Relaxed structures: Fr2CdSe2

In Fr2CdSe2, one Cd atom in 6 was replaced by Al, Ga or Hg. All runs used one cell of 30 atoms, in which the atoms and the lattice relaxed.

Fr2CdSe2 (Ibam), relaxed in HSE06:
{"group": "Ibam", "cell": {"a": 7.782, "b": 14.83, "c": 7.096}, "sites": [["Cd", "4b", 0, 0.5, 0.25], ["Fr", "8j", 0.1683, 0.1469, 0.5], ["Se", "8j", 0.1828, 0.4016, 0.5]]}

Fr2CdSe2 (started in Ibam), relaxed in r2SCAN50:
{"group": "C2/c", "cell": {"a": 10.416, "b": 14.746, "c": 7.015, "beta": 132.31}, "sites": [["Cd", "4e", 0, 0, 0.25], ["Fr", "8f", 0.167, 0.3525, 0.667], ["Se", "8f", 0.1826, 0.0984, 0.6826]]}

Al substituting for Cd in Fr2CdSe2 (Ibam), 1 in 6, relaxed in r2SCAN:
{"group": "C2", "cell": {"a": 10.569, "b": 14.878, "c": 16.143, "beta": 103.3}, "sites": [["Al", "2a", 0, 0.9137, 0], ["Cd", "2b", 0, 0.4192, 0.5], ["Cd", "4c", 0.1664, 0.916, 0.836], ["Cd", "4c", 0.1673, 0.4174, 0.3325], ["Fr", "4c", 0.0282, 0.5624, 0.14], ["Fr", "4c", 0.0285, 0.7717, 0.639], ["Fr", "4c", 0.1371, 0.2728, 0.6937], ["Fr", "4c", 0.1406, 0.0663, 0.2015], ["Fr", "4c", 0.1894, 0.2609, 0.9727], ["Fr", "4c", 0.196, 0.0658, 0.4754], ["Se", "4c", 0.0372, 0.5176, 0.6455], ["Se", "4c", 0.0385, 0.8221, 0.1284], ["Se", "4c", 0.1287, 0.3194, 0.1856], ["Se", "4c", 0.1294, 0.0168, 0.6943], ["Se", "4c", 0.1865, 0.0043, 0.9875], ["Se", "4c", 0.2059, 0.32, 0.4775]]}

Al substituting for Cd in Fr2CdSe2 (Ibam), 1 in 6, relaxed in PBEsol:
{"group": "C2", "cell": {"a": 10.395, "b": 14.635, "c": 15.918, "beta": 103.48}, "sites": [["Al", "2a", 0, 0.9145, 0], ["Cd", "2b", 0, 0.4187, 0.5], ["Cd", "4c", 0.1654, 0.9161, 0.8354], ["Cd", "4c", 0.1677, 0.4172, 0.3328], ["Fr", "4c", 0.0291, 0.7716, 0.6391], ["Fr", "4c", 0.0303, 0.5616, 0.1409], ["Fr", "4c", 0.1357, 0.2727, 0.6929], ["Fr", "4c", 0.1399, 0.0659, 0.2003], ["Fr", "4c", 0.1901, 0.2633, 0.9732], ["Fr", "4c", 0.1966, 0.0645, 0.475], ["Se", "4c", 0.0392, 0.5179, 0.6463], ["Se", "4c", 0.0407, 0.8212, 0.1301], ["Se", "4c", 0.127, 0.0175, 0.6928], ["Se", "4c", 0.1273, 0.3186, 0.185], ["Se", "4c", 0.1893, 0.0069, 0.987], ["Se", "4c", 0.2075, 0.3184, 0.4783]]}

Al substituting for Cd in Fr2CdSe2 (Ibam), 1 in 6, relaxed in HSE06:
{"group": "C2", "cell": {"a": 10.625, "b": 14.847, "c": 16.241, "beta": 102.98}, "sites": [["Al", "2a", 0, 0.9139, 0], ["Cd", "2b", 0, 0.4192, 0.5], ["Cd", "4c", 0.1659, 0.9159, 0.8365], ["Cd", "4c", 0.1677, 0.4173, 0.3321], ["Fr", "4c", 0.0277, 0.5613, 0.1412], ["Fr", "4c", 0.0284, 0.7722, 0.6384], ["Fr", "4c", 0.1358, 0.2732, 0.6931], ["Fr", "4c", 0.1406, 0.0654, 0.2008], ["Fr", "4c", 0.1903, 0.2627, 0.9725], ["Fr", "4c", 0.1968, 0.0653, 0.4758], ["Se", "4c", 0.0368, 0.5165, 0.6456], ["Se", "4c", 0.0378, 0.8226, 0.1277], ["Se", "4c", 0.1295, 0.0158, 0.6956], ["Se", "4c", 0.1297, 0.3201, 0.1854], ["Se", "4c", 0.1853, 0.0043, 0.9866], ["Se", "4c", 0.2057, 0.3209, 0.4766]]}

Ga substituting for Cd in Fr2CdSe2 (Ibam), 1 in 6, spin-polarized, relaxed in r2SCAN:
{"group": "C2", "cell": {"a": 10.477, "b": 14.874, "c": 16.112, "beta": 103.72}, "sites": [["Cd", "2b", 0, 0.4162, 0.5], ["Cd", "4c", 0.1663, 0.9169, 0.8338], ["Cd", "4c", 0.1667, 0.4165, 0.3329], ["Fr", "4c", 0.0278, 0.5644, 0.1391], ["Fr", "4c", 0.0288, 0.7686, 0.6392], ["Fr", "4c", 0.1374, 0.0641, 0.1928], ["Fr", "4c", 0.1382, 0.2692, 0.6942], ["Fr", "4c", 0.1956, 0.0637, 0.4729], ["Fr", "4c", 0.1972, 0.2699, 0.9726], ["Ga", "2a", 0, 0.9171, 0], ["Se", "4c", 0.0382, 0.8188, 0.1415], ["Se", "4c", 0.0394, 0.5148, 0.6449], ["Se", "4c", 0.1272, 0.0151, 0.6895], ["Se", "4c", 0.128, 0.3184, 0.1877], ["Se", "4c", 0.2013, 0.0154, 0.9782], ["Se", "4c", 0.2057, 0.3176, 0.4774]]}

Ga substituting for Cd in Fr2CdSe2 (Ibam), 1 in 6, spin-polarized, relaxed in PBEsol:
{"group": "C2", "cell": {"a": 10.314, "b": 14.614, "c": 15.87, "beta": 103.81}, "sites": [["Cd", "2b", 0, 0.4164, 0.5], ["Cd", "4c", 0.1661, 0.9168, 0.834], ["Cd", "4c", 0.1668, 0.4165, 0.3329], ["Fr", "4c", 0.029, 0.5635, 0.1392], ["Fr", "4c", 0.0291, 0.7697, 0.6397], ["Fr", "4c", 0.1374, 0.0633, 0.1932], ["Fr", "4c", 0.1374, 0.2702, 0.6938], ["Fr", "4c", 0.1963, 0.0629, 0.4733], ["Fr", "4c", 0.1969, 0.2703, 0.9729], ["Ga", "2a", 0, 0.9171, 0], ["Se", "4c", 0.0401, 0.8179, 0.1413], ["Se", "4c", 0.0408, 0.516, 0.6458], ["Se", "4c", 0.1257, 0.0163, 0.6892], ["Se", "4c", 0.1268, 0.3172, 0.1869], ["Se", "4c", 0.2018, 0.0161, 0.9796], ["Se", "4c", 0.2074, 0.3166, 0.4781]]}

Hg substituting for Cd in Fr2CdSe2 (Ibam), 1 in 6, relaxed in r2SCAN:
{"group": "C2", "cell": {"a": 10.497, "b": 14.873, "c": 16.164, "beta": 103.96}, "sites": [["Cd", "2b", 0, 0.4166, 0.5], ["Cd", "4c", 0.1658, 0.4165, 0.3338], ["Cd", "4c", 0.1684, 0.9167, 0.8318], ["Fr", "4c", 0.0277, 0.5639, 0.1401], ["Fr", "4c", 0.0296, 0.769, 0.6387], ["Fr", "4c", 0.136, 0.0633, 0.1925], ["Fr", "4c", 0.1382, 0.2689, 0.6936], ["Fr", "4c", 0.1953, 0.0638, 0.4722], ["Fr", "4c", 0.1975, 0.2711, 0.973], ["Hg", "2a", 0, 0.9171, 0], ["Se", "4c", 0.0368, 0.8178, 0.1461], ["Se", "4c", 0.0398, 0.5151, 0.6445], ["Se", "4c", 0.1262, 0.3178, 0.1893], ["Se", "4c", 0.1285, 0.0153, 0.6878], ["Se", "4c", 0.2054, 0.3178, 0.478], ["Se", "4c", 0.2071, 0.0162, 0.9757]]}

Hg substituting for Cd in Fr2CdSe2 (Ibam), 1 in 6, relaxed in PBEsol:
{"group": "C2", "cell": {"a": 10.333, "b": 14.612, "c": 15.923, "beta": 104.07}, "sites": [["Cd", "2b", 0, 0.4166, 0.5], ["Cd", "4c", 0.166, 0.4165, 0.3337], ["Cd", "4c", 0.1683, 0.9167, 0.832], ["Fr", "4c", 0.0286, 0.5631, 0.1403], ["Fr", "4c", 0.0301, 0.77, 0.6392], ["Fr", "4c", 0.1358, 0.0625, 0.1926], ["Fr", "4c", 0.1375, 0.27, 0.6933], ["Fr", "4c", 0.1961, 0.063, 0.4728], ["Fr", "4c", 0.1976, 0.2714, 0.9733], ["Hg", "2a", 0, 0.9169, 0], ["Se", "4c", 0.0386, 0.8167, 0.1468], ["Se", "4c", 0.041, 0.5163, 0.6452], ["Se", "4c", 0.1248, 0.3166, 0.1885], ["Se", "4c", 0.1268, 0.0165, 0.6872], ["Se", "4c", 0.2069, 0.3167, 0.4787], ["Se", "4c", 0.2087, 0.0171, 0.9768]]}

Hg substituting for Cd in Fr2CdSe2 (Ibam), 1 in 6, relaxed in HSE06:
{"group": "C2", "cell": {"a": 10.533, "b": 14.842, "c": 16.214, "beta": 103.89}, "sites": [["Cd", "2b", 0, 0.4166, 0.5], ["Cd", "4c", 0.1657, 0.4165, 0.3339], ["Cd", "4c", 0.1685, 0.9167, 0.8319], ["Fr", "4c", 0.0277, 0.5636, 0.1402], ["Fr", "4c", 0.0299, 0.7693, 0.6388], ["Fr", "4c", 0.1353, 0.0631, 0.1922], ["Fr", "4c", 0.1382, 0.2692, 0.6935], ["Fr", "4c", 0.1953, 0.0635, 0.4722], ["Fr", "4c", 0.1978, 0.2714, 0.9732], ["Hg", "2a", 0, 0.917, 0], ["Se", "4c", 0.0363, 0.8182, 0.1454], ["Se", "4c", 0.0396, 0.5148, 0.6443], ["Se", "4c", 0.1265, 0.3182, 0.1896], ["Se", "4c", 0.1291, 0.015, 0.688], ["Se", "4c", 0.205, 0.318, 0.4779], ["Se", "4c", 0.206, 0.0158, 0.9757]]}

Hg substituting for Cd in Fr2CdSe2 (Ibam), 1 in 6, relaxed in r2SCAN50:
{"group": "C2", "cell": {"a": 10.422, "b": 14.752, "c": 16.027, "beta": 103.78}, "sites": [["Cd", "2b", 0, 0.4166, 0.5], ["Cd", "4c", 0.1658, 0.4165, 0.3338], ["Cd", "4c", 0.1681, 0.9167, 0.8322], ["Fr", "4c", 0.0272, 0.5641, 0.1396], ["Fr", "4c", 0.0289, 0.7688, 0.6386], ["Fr", "4c", 0.1364, 0.0636, 0.1928], ["Fr", "4c", 0.1389, 0.2688, 0.6941], ["Fr", "4c", 0.1946, 0.064, 0.4719], ["Fr", "4c", 0.1968, 0.2707, 0.9728], ["Hg", "2a", 0, 0.917, 0], ["Se", "4c", 0.0365, 0.8183, 0.1449], ["Se", "4c", 0.0393, 0.5149, 0.6443], ["Se", "4c", 0.1269, 0.3182, 0.1895], ["Se", "4c", 0.129, 0.0149, 0.6883], ["Se", "4c", 0.2049, 0.3181, 0.4778], ["Se", "4c", 0.2055, 0.0155, 0.976]]}
